Relaxed structures: P-6m2 GaSe(0001) on P41212 SiO2(101)

7 cells of GaSe(0001) on 2 of SiO2(101), with [41-50] along [1-1-1]; the film is strained by −0.4% and −1.8% in the plane and +0.8% along its normal. The learned potential PET-MAD placed the film on the substrate, for up to three pairs of terminations. DFT then relaxed up to 6 Å on each side of the interface, with the rest of the substrate held and the rest of the film rigid, and the same atoms of each slab alone.

The interface (56 Ga, 80 O, 56 Se and 40 Si atoms), relaxed in r2SCAN+rVV10:
232
Lattice="4.9536 8.4577 0 -4.9536 8.4577 0 0 0 64" pbc="T T F"
O -1.046 5.023 6.836
O -1.047 13.48 6.836
O -1.033 7.579 7.99
O 3.921 7.579 7.99
Si -0.746 5.911 8.052
Si -0.746 14.369 8.052
O 0.823 5.942 8.592
O 0.823 14.4 8.592
O -0.398 1.629 8.802
O -2.837 9.314 8.802
O 2.117 9.314 8.802
O -0.398 10.087 8.802
Si 1.109 2.041 8.909
Si 1.109 10.499 8.909
Si -1.317 8.712 9.037
Si 3.637 8.712 9.037
O 1.571 3.469 9.254
O 1.571 11.927 9.254
O -1.627 5.465 9.413
O -1.627 13.923 9.413
Si 1.78 5.123 9.546
Si 1.78 13.581 9.546
O -1.165 8.297 10.58
O 3.789 8.297 10.58
O 1.321 5.317 11.071
O 1.321 13.775 11.071
Si -0.966 8.776 12.118
Si 3.987 8.776 12.118
O -1.3 10.358 12.12
O 3.653 10.358 12.12
O -4.385 8.535 12.549
O 0.569 8.535 12.549
Si 0.964 4.868 12.56
Si 0.964 13.326 12.56
O -0.569 4.381 12.653
O -0.569 12.838 12.653
O 1.908 3.646 13.026
O 1.908 12.104 13.026
Si -1.513 3.158 13.119
O -1.908 7.95 13.13
O 3.046 7.95 13.13
Si -1.513 11.616 13.119
O 1.174 6.131 13.539
O 1.174 14.589 13.539
Si -3.441 7.708 13.564
Si 1.512 7.708 13.564
O -1.174 2.687 14.624
O -1.174 11.144 14.624
O -3.651 8.242 15.07
O 1.303 8.242 15.07
Si -0.964 3.22 16.131
Si -0.964 11.678 16.131
O -1.302 4.797 16.155
O -1.303 13.255 16.155
O 0.569 2.978 16.564
Si -3.989 7.77 16.575
Si 0.964 7.77 16.575
O 0.569 11.436 16.564
O -0.569 7.282 16.668
O -0.569 15.74 16.668
O -3.046 6.547 17.041
O 1.908 6.547 17.041
Si -1.513 6.06 17.134
Si 3.441 6.06 17.134
O -1.908 10.851 17.145
O 3.046 10.851 17.145
O -3.779 9.033 17.554
O 1.174 9.033 17.554
Si -3.441 10.61 17.579
Si 1.512 10.61 17.579
O -1.174 5.588 18.64
O -1.174 14.046 18.64
O 1.302 2.685 19.085
O 1.303 11.143 19.085
Si -0.964 6.121 20.146
Si -0.964 14.579 20.146
O -1.302 7.698 20.17
O 3.651 7.698 20.17
Si 0.964 2.213 20.59
O 0.569 5.88 20.579
Si 0.964 10.671 20.59
O 0.569 14.337 20.579
O -0.569 1.726 20.683
O -0.569 10.183 20.683
Si -1.513 8.961 21.149
Si 3.441 8.961 21.149
O -3.046 9.449 21.056
O 1.908 9.449 21.056
O -1.908 5.295 21.16
O 3.046 5.295 21.16
O 1.19 3.456 21.548
Si 1.51 5.022 21.562
O 1.176 11.927 21.562
Si 1.509 13.499 21.631
O -1.086 8.602 22.624
O 3.758 8.746 22.722
O 1.254 5.381 23.092
O 1.281 13.84 23.208
O 0.981 8.072 24.072
Si -0.561 8.52 24.134
O -4.094 8.526 24.212
Si 4.318 9.11 24.203
O -0.592 2.267 24.612
Si 1.62 4.926 24.582
O -2.512 11.977 24.743
O -1.615 7.503 24.789
O -0.668 10.02 24.814
Si 1.253 13.48 24.799
O -2.392 4.12 25.206
O 2.469 6.126 25.186
O -0.013 12.534 25.23
O 0.199 4.697 25.331
O 3.296 8.529 25.299
Si 1.906 7.671 25.38
Si -3.102 7.898 25.372
Si -1.15 11.413 25.382
Si -0.923 3.572 25.475
O 1.206 14.846 25.634
O -2.952 8.92 26.544
O 1.015 7.818 26.648
Se -1.794 10.99 27.902
Se -0.62 3.562 27.997
Se -1.258 7.245 28.097
Se -4.862 8.371 28.19
Se 1.643 9.712 28.161
Se 2.341 6.03 28.253
Se 0.929 13.319 28.284
Ga 0.931 1.945 29.116
Ga -0.473 9.25 29.202
Ga 0.181 5.716 29.271
Ga -3.298 6.902 29.362
Ga 2.986 8.084 29.399
Ga 2.249 11.649 29.399
Ga -1.195 12.905 29.361
Ga 0.922 2.036 31.685
Ga 0.185 5.623 31.728
Ga -0.524 9.285 31.695
Ga -3.343 6.858 31.758
Ga 3.009 8.064 31.778
Ga 2.343 11.7 31.788
Ga -1.215 12.873 31.766
Se -0.52 3.627 32.919
Se 2.311 6.043 32.919
Se -1.227 7.251 32.919
Se -4.766 8.46 32.919
Se 1.603 9.668 32.919
Se -1.935 10.876 32.919
Se 0.896 13.293 32.919
Se 0.906 2.015 36.214
Se 0.198 5.64 36.214
Se -3.34 6.848 36.214
Se 3.029 8.056 36.214
Se -0.509 9.265 36.214
Se 2.321 11.681 36.214
Se -1.217 12.889 36.214
Ga 1.62 4.034 37.389
Ga -1.919 5.242 37.389
Ga 0.912 7.659 37.389
Ga -2.626 8.867 37.389
Ga 3.743 10.075 37.389
Ga 0.204 11.284 37.389
Ga -0.503 14.908 37.389
Ga 1.62 4.035 39.821
Ga -1.918 5.244 39.821
Ga 0.912 7.66 39.821
Ga -2.626 8.868 39.821
Ga 3.743 10.076 39.821
Ga 0.205 11.285 39.821
Ga -0.503 14.909 39.821
Se 0.905 2.016 40.996
Se 0.197 5.641 40.996
Se -3.341 6.849 40.996
Se 3.028 8.057 40.996
Se -0.511 9.265 40.996
Se 2.32 11.682 40.996
Se -1.218 12.89 40.996
Se -0.517 3.625 44.291
Se 2.314 6.042 44.291
Se -1.224 7.25 44.291
Se -4.763 8.458 44.291
Se 1.606 9.666 44.291
Se -1.932 10.875 44.291
Se 0.899 13.291 44.291
Ga 0.905 2.019 45.468
Ga 0.198 5.644 45.468
Ga -3.341 6.852 45.468
Ga 3.028 8.061 45.468
Ga -0.51 9.269 45.468
Ga 2.321 11.685 45.468
Ga -1.218 12.894 45.468
Ga 0.904 2.021 47.899
Ga 0.196 5.646 47.899
Ga -3.342 6.854 47.899
Ga 3.027 8.062 47.899
Ga -0.512 9.271 47.899
Ga 2.319 11.687 47.899
Ga -1.219 12.895 47.899
Se -0.52 3.627 49.076
Se 2.311 6.043 49.076
Se -1.227 7.251 49.076
Se -4.766 8.46 49.076
Se 1.603 9.668 49.076
Se -1.935 10.876 49.076
Se 0.896 13.293 49.076
Se 0.906 2.015 52.371
Se 0.198 5.64 52.371
Se -3.34 6.848 52.371
Se 3.029 8.056 52.371
Se -0.509 9.265 52.371
Se 2.321 11.681 52.371
Se -1.217 12.889 52.371
Ga 1.621 4.035 53.547
Ga -1.917 5.243 53.547
Ga 0.914 7.659 53.547
Ga -2.624 8.867 53.547
Ga 3.744 10.076 53.547
Ga 0.206 11.284 53.547
Ga -0.502 14.909 53.547
Ga 1.618 4.034 55.984
Ga -1.92 5.242 55.984
Ga 0.911 7.659 55.984
Ga -2.627 8.867 55.984
Ga 3.742 10.075 55.984
Ga 0.203 11.284 55.984
Ga -0.504 14.908 55.984
Se 0.904 2.014 57.162
Se 0.196 5.639 57.162
Se -3.342 6.847 57.162
Se 3.027 8.055 57.162
Se -0.511 9.264 57.162
Se 2.319 11.68 57.162
Se -1.219 12.888 57.162

The strained slab of P-6m2 GaSe(0001) alone (56 Ga and 56 Se atoms), relaxed in r2SCAN+rVV10:
112
Lattice="4.9536 8.4577 0 -4.9536 8.4577 0 0 0 43.2" pbc="T T F"
Se -0.519 3.633 7.083
Se 2.311 6.05 7.083
Se -1.227 7.258 7.083
Se -4.765 8.466 7.083
Se 1.604 9.674 7.083
Se -1.935 10.883 7.083
Se 0.896 13.299 7.083
Ga 0.903 2.026 8.26
Ga 0.195 5.651 8.26
Ga -3.343 6.859 8.26
Ga 3.026 8.067 8.26
Ga -0.512 9.276 8.26
Ga 2.318 11.692 8.26
Ga -1.22 12.9 8.26
Ga 0.91 2.027 10.697
Ga 0.202 5.652 10.697
Ga -3.336 6.86 10.697
Ga 3.033 8.069 10.697
Ga -0.506 9.277 10.697
Ga 2.325 11.693 10.697
Ga -1.213 12.902 10.697
Se -0.514 3.634 11.874
Se 2.317 6.05 11.874
Se -1.222 7.259 11.874
Se -4.76 8.467 11.874
Se 1.609 9.675 11.874
Se -1.929 10.883 11.874
Se 0.901 13.3 11.874
Se 0.911 2.022 15.169
Se 0.204 5.647 15.169
Se -3.334 6.855 15.169
Se 3.034 8.064 15.169
Se -0.504 9.272 15.169
Se 2.327 11.688 15.169
Se -1.211 12.897 15.169
Ga 1.625 4.041 16.345
Ga -1.913 5.25 16.345
Ga 0.918 7.666 16.345
Ga -2.621 8.874 16.345
Ga 3.748 10.082 16.345
Ga 0.21 11.291 16.345
Ga -0.498 14.915 16.345
Ga 1.626 4.042 18.776
Ga -1.913 5.251 18.776
Ga 0.918 7.667 18.776
Ga -2.62 8.875 18.776
Ga 3.749 10.084 18.776
Ga 0.21 11.292 18.776
Ga -0.498 14.917 18.776
Se 0.91 2.023 19.951
Se 0.203 5.648 19.951
Se -3.336 6.856 19.951
Se 3.033 8.064 19.951
Se -0.505 9.273 19.951
Se 2.326 11.689 19.951
Se -1.213 12.897 19.951
Se -0.511 3.632 23.246
Se 2.32 6.049 23.246
Se -1.219 7.257 23.246
Se -4.757 8.465 23.246
Se 1.612 9.674 23.246
Se -1.926 10.882 23.246
Se 0.904 13.298 23.246
Ga 0.911 2.027 24.423
Ga 0.203 5.651 24.423
Ga -3.335 6.86 24.423
Ga 3.034 8.068 24.423
Ga -0.504 9.276 24.423
Ga 2.326 11.693 24.423
Ga -1.212 12.901 24.423
Ga 0.909 2.028 26.854
Ga 0.201 5.653 26.854
Ga -3.337 6.861 26.854
Ga 3.032 8.07 26.854
Ga -0.506 9.278 26.854
Ga 2.325 11.694 26.854
Ga -1.214 12.903 26.854
Se -0.514 3.634 28.031
Se 2.317 6.05 28.031
Se -1.222 7.259 28.031
Se -4.76 8.467 28.031
Se 1.609 9.675 28.031
Se -1.929 10.883 28.031
Se 0.901 13.3 28.031
Se 0.911 2.022 31.326
Se 0.204 5.647 31.326
Se -3.334 6.855 31.326
Se 3.034 8.064 31.326
Se -0.504 9.272 31.326
Se 2.327 11.688 31.326
Se -1.211 12.897 31.326
Ga 1.627 4.042 32.502
Ga -1.911 5.25 32.502
Ga 0.919 7.667 32.502
Ga -2.619 8.875 32.502
Ga 3.75 10.083 32.502
Ga 0.212 11.291 32.502
Ga -0.496 14.916 32.502
Ga 1.624 4.041 34.939
Ga -1.914 5.25 34.939
Ga 0.916 7.666 34.939
Ga -2.622 8.874 34.939
Ga 3.747 10.083 34.939
Ga 0.209 11.291 34.939
Ga -0.499 14.916 34.939
Se 0.909 2.021 36.117
Se 0.202 5.646 36.117
Se -3.337 6.854 36.117
Se 3.033 8.063 36.117
Se -0.506 9.271 36.117
Se 2.325 11.687 36.117
Se -1.214 12.896 36.117

The interface (56 Ga, 80 O, 56 Se and 40 Si atoms), relaxed in r2SCAN+rVV10:
232
Lattice="4.9536 8.4577 0 -4.9536 8.4577 0 0 0 64" pbc="T T F"
O -1.046 5.023 6.685
O -1.047 13.48 6.685
O -1.033 7.579 7.838
O 3.921 7.579 7.838
Si -0.746 5.911 7.901
Si -0.746 14.369 7.901
O 0.823 5.942 8.441
O 0.823 14.4 8.441
O -0.398 1.629 8.65
O -2.837 9.314 8.651
O 2.117 9.314 8.651
O -0.398 10.087 8.65
Si 1.109 2.041 8.758
Si 1.109 10.499 8.758
Si -1.317 8.712 8.886
Si 3.637 8.712 8.886
O 1.571 3.469 9.103
O 1.571 11.927 9.103
O -1.627 5.465 9.262
O -1.627 13.923 9.262
Si 1.78 5.123 9.395
Si 1.78 13.581 9.395
O -1.165 8.297 10.428
O 3.789 8.297 10.428
O 1.321 5.317 10.92
O 1.321 13.775 10.92
Si -0.966 8.776 11.966
Si 3.987 8.776 11.966
O -1.3 10.358 11.968
O 3.653 10.358 11.968
Si 0.964 4.868 12.409
O -4.385 8.535 12.398
O 0.569 8.535 12.398
Si 0.964 13.326 12.409
O -0.569 4.381 12.502
O -0.569 12.838 12.502
O 1.908 3.646 12.875
O 1.908 12.104 12.875
Si -1.513 3.158 12.968
O -1.908 7.95 12.979
O 3.046 7.95 12.979
Si -1.513 11.616 12.968
O 1.174 6.131 13.388
Si -3.441 7.708 13.412
Si 1.512 7.708 13.412
O 1.174 14.589 13.388
O -1.174 2.687 14.473
O -1.174 11.144 14.473
O -3.651 8.242 14.919
O 1.303 8.242 14.919
Si -0.964 3.22 15.979
O -1.302 4.797 16.004
Si -0.964 11.678 15.979
O -1.303 13.255 16.004
O 0.569 2.978 16.413
Si -3.989 7.77 16.424
Si 0.964 7.77 16.424
O 0.569 11.436 16.413
O -0.569 7.282 16.517
O -0.569 15.74 16.517
O -3.046 6.547 16.89
O 1.908 6.547 16.89
Si -1.513 6.06 16.983
Si 3.441 6.06 16.983
O -1.908 10.851 16.994
O 3.046 10.851 16.994
O -3.779 9.033 17.403
O 1.174 9.033 17.403
Si -3.441 10.61 17.427
Si 1.512 10.61 17.427
O -1.174 5.588 18.488
O -1.174 14.046 18.488
O 1.302 2.685 18.934
O 1.303 11.143 18.934
Si -0.964 6.121 19.994
O -1.302 7.698 20.019
O 3.651 7.698 20.019
Si -0.964 14.579 19.994
Si 0.964 2.213 20.439
O 0.569 5.88 20.428
Si 0.964 10.671 20.439
O 0.569 14.337 20.428
O -0.569 1.726 20.532
O -0.569 10.183 20.532
O -3.046 9.449 20.905
O 1.908 9.449 20.905
O -1.908 5.295 21.009
O 3.046 5.295 21.009
Si -1.513 8.961 20.998
Si 3.441 8.961 20.998
O 1.207 3.458 21.408
Si 1.501 5.036 21.434
O 1.15 11.934 21.423
Si 1.516 13.506 21.451
O -1.082 8.52 22.48
O 3.754 8.706 22.533
O 1.18 5.409 22.969
O 1.36 13.957 22.992
O -4.066 8.531 24.003
Si -0.585 8.619 24.009
Si 4.256 8.821 24.063
O 0.909 8.089 24.168
O -0.602 10.264 24.367
Si 1.189 4.806 24.465
O -2.762 11.923 24.477
Si 1.209 13.551 24.547
Si -1.226 11.661 24.606
O -0.32 12.923 24.699
O 3.467 7.654 24.814
O 3.841 10.268 24.756
O -1.649 7.903 24.943
O -0.232 4.264 24.983
O 2.16 12.306 24.976
Si -3.249 7.987 25.342
Si -1.377 3.231 25.444
O 1.748 5.91 25.435
Si 1.935 7.554 25.378
O -3.612 6.363 25.477
O -3.618 8.89 26.54
O 1.709 8.273 26.721
Se -1.525 3.45 27.947
Se -2.229 7.16 28.347
Se 4.062 8.368 28.252
Se -2.942 10.884 28.317
Se -0.198 13.244 28.297
Se 1.216 6.011 28.382
Se 0.397 9.694 28.352
Ga -3.025 5.172 29.402
Ga -3.738 8.811 29.362
Ga 2.59 9.919 29.356
Ga 0.591 3.975 29.461
Ga 3.349 6.42 29.487
Ga -0.176 7.629 29.526
Ga -0.904 11.279 29.58
Ga -3.721 8.815 31.831
Ga 2.647 10.033 31.85
Ga 0.49 3.961 31.907
Ga -3.005 5.154 31.891
Ga 3.352 6.394 31.903
Ga -0.189 7.609 31.921
Ga -0.91 11.24 31.949
Se -1.598 3.579 33.069
Se 1.233 5.996 33.069
Se -2.306 7.204 33.069
Se 4.063 8.412 33.069
Se 0.525 9.62 33.069
Se -3.013 10.829 33.069
Se -0.183 13.245 33.069
Se -0.177 1.97 36.364
Se -0.884 5.595 36.364
Se 1.946 8.011 36.364
Se -1.592 9.219 36.364
Se 1.239 11.636 36.364
Se -2.3 12.844 36.364
Se 0.531 15.261 36.364
Ga -1.599 3.576 37.541
Ga 1.232 5.992 37.541
Ga -2.306 7.2 37.541
Ga 4.063 8.409 37.541
Ga 0.525 9.617 37.541
Ga -3.014 10.825 37.541
Ga -0.183 13.242 37.541
Ga -1.597 3.574 39.972
Ga 1.234 5.99 39.972
Ga -2.304 7.199 39.972
Ga 4.064 8.407 39.972
Ga 0.526 9.615 39.972
Ga -3.012 10.823 39.972
Ga -0.182 13.24 39.972
Se -0.174 1.968 41.149
Se -0.881 5.593 41.149
Se 1.949 8.01 41.149
Se -1.589 9.218 41.149
Se 1.242 11.634 41.149
Se -2.297 12.843 41.149
Se 0.534 15.259 41.149
Se -1.599 3.58 44.444
Se 1.231 5.996 44.444
Se -2.307 7.205 44.444
Se 4.062 8.413 44.444
Se 0.524 9.621 44.444
Se -3.014 10.829 44.444
Se -0.184 13.246 44.444
Ga 0.518 3.978 45.62
Ga -3.021 5.186 45.62
Ga 3.348 6.394 45.62
Ga -0.19 7.602 45.62
Ga -3.728 8.81 45.62
Ga 2.641 10.019 45.62
Ga -0.898 11.227 45.62
Ga 0.518 3.976 48.051
Ga -3.021 5.185 48.051
Ga 3.348 6.393 48.051
Ga -0.19 7.601 48.051
Ga -3.728 8.809 48.051
Ga 2.641 10.018 48.051
Ga -0.898 11.226 48.051
Se -1.598 3.579 49.226
Se 1.233 5.996 49.226
Se -2.306 7.204 49.226
Se 4.063 8.412 49.226
Se 0.525 9.62 49.226
Se -3.013 10.829 49.226
Se -0.183 13.245 49.226
Se -0.177 1.97 52.521
Se -0.884 5.595 52.521
Se 1.946 8.011 52.521
Se -1.592 9.219 52.521
Se 1.239 11.636 52.521
Se -2.3 12.844 52.521
Se 0.531 15.261 52.521
Ga -1.6 3.575 53.697
Ga 1.231 5.992 53.697
Ga -2.307 7.2 53.697
Ga 4.062 8.408 53.697
Ga 0.523 9.616 53.697
Ga -3.015 10.825 53.697
Ga -0.184 13.241 53.697
Ga -1.596 3.576 56.133
Ga 1.235 5.993 56.133
Ga -2.304 7.201 56.133
Ga 4.065 8.409 56.133
Ga 0.527 9.617 56.133
Ga -3.011 10.826 56.133
Ga -0.181 13.242 56.133
Se -0.174 1.971 57.311
Se -0.882 5.596 57.311
Se 1.949 8.013 57.311
Se -1.589 9.221 57.311
Se 1.242 11.637 57.311
Se -2.297 12.846 57.311
Se 0.534 15.262 57.311

The strained slab of P-6m2 GaSe(0001) alone (56 Ga and 56 Se atoms), relaxed in r2SCAN+rVV10:
112
Lattice="4.9536 8.4577 0 -4.9536 8.4577 0 0 0 43.2" pbc="T T F"
Se -1.604 3.58 7.083
Se 1.228 5.996 7.085
Se -2.311 7.205 7.084
Se 4.058 8.414 7.083
Se 0.52 9.622 7.084
Se -3.018 10.83 7.084
Se -0.188 13.247 7.084
Ga 0.51 3.977 8.262
Ga -3.028 5.186 8.262
Ga 3.342 6.395 8.262
Ga -0.197 7.602 8.262
Ga -3.735 8.811 8.261
Ga 2.634 10.019 8.262
Ga -0.904 11.227 8.262
Ga 0.512 3.98 10.699
Ga -3.026 5.189 10.699
Ga 3.343 6.397 10.7
Ga -0.195 7.605 10.7
Ga -3.734 8.813 10.699
Ga 2.635 10.022 10.7
Ga -0.903 11.23 10.699
Se -1.603 3.583 11.874
Se 1.227 6 11.874
Se -2.311 7.208 11.874
Se 4.058 8.416 11.874
Se 0.52 9.625 11.874
Se -3.019 10.833 11.874
Se -0.188 13.249 11.874
Se -0.182 1.974 15.169
Se -0.889 5.599 15.169
Se 1.941 8.015 15.169
Se -1.597 9.224 15.169
Se 1.234 11.64 15.169
Se -2.305 12.848 15.169
Se 0.526 15.265 15.169
Ga -1.604 3.58 16.346
Ga 1.227 5.996 16.346
Ga -2.311 7.205 16.346
Ga 4.058 8.413 16.346
Ga 0.519 9.621 16.346
Ga -3.019 10.829 16.346
Ga -0.188 13.246 16.346
Ga -1.602 3.578 18.777
Ga 1.229 5.995 18.777
Ga -2.31 7.203 18.777
Ga 4.059 8.411 18.777
Ga 0.521 9.619 18.777
Ga -3.017 10.828 18.777
Ga -0.187 13.244 18.777
Se -0.179 1.973 19.954
Se -0.886 5.597 19.954
Se 1.944 8.014 19.954
Se -1.594 9.222 19.954
Se 1.236 11.639 19.954
Se -2.302 12.847 19.954
Se 0.529 15.263 19.954
Se -1.604 3.584 23.249
Se 1.226 6.001 23.249
Se -2.312 7.209 23.249
Se 4.057 8.417 23.249
Se 0.519 9.625 23.249
Se -3.02 10.834 23.249
Se -0.189 13.25 23.249
Ga 0.512 3.982 24.425
Ga -3.026 5.19 24.425
Ga 3.343 6.398 24.425
Ga -0.195 7.607 24.425
Ga -3.733 8.815 24.425
Ga 2.635 10.023 24.425
Ga -0.903 11.231 24.425
Ga 0.512 3.981 26.857
Ga -3.026 5.189 26.857
Ga 3.343 6.397 26.857
Ga -0.195 7.605 26.857
Ga -3.734 8.814 26.857
Ga 2.635 10.022 26.857
Ga -0.903 11.23 26.857
Se -1.603 3.583 28.032
Se 1.227 6 28.032
Se -2.311 7.208 28.032
Se 4.058 8.416 28.032
Se 0.52 9.625 28.032
Se -3.019 10.833 28.032
Se -0.188 13.249 28.032
Se -0.182 1.974 31.326
Se -0.889 5.599 31.326
Se 1.941 8.015 31.326
Se -1.597 9.224 31.326
Se 1.234 11.64 31.326
Se -2.305 12.848 31.326
Se 0.526 15.265 31.326
Ga -1.605 3.579 32.502
Ga 1.226 5.996 32.502
Ga -2.313 7.204 32.502
Ga 4.056 8.412 32.502
Ga 0.518 9.621 32.502
Ga -3.02 10.829 32.502
Ga -0.19 13.245 32.502
Ga -1.601 3.58 34.939
Ga 1.229 5.997 34.939
Ga -2.309 7.205 34.939
Ga 4.06 8.413 34.939
Ga 0.522 9.622 34.939
Ga -3.017 10.83 34.939
Ga -0.186 13.246 34.939
Se -0.179 1.976 36.117
Se -0.887 5.601 36.117
Se 1.944 8.017 36.117
Se -1.594 9.225 36.117
Se 1.236 11.642 36.117
Se -2.302 12.85 36.117
Se 0.529 15.266 36.117
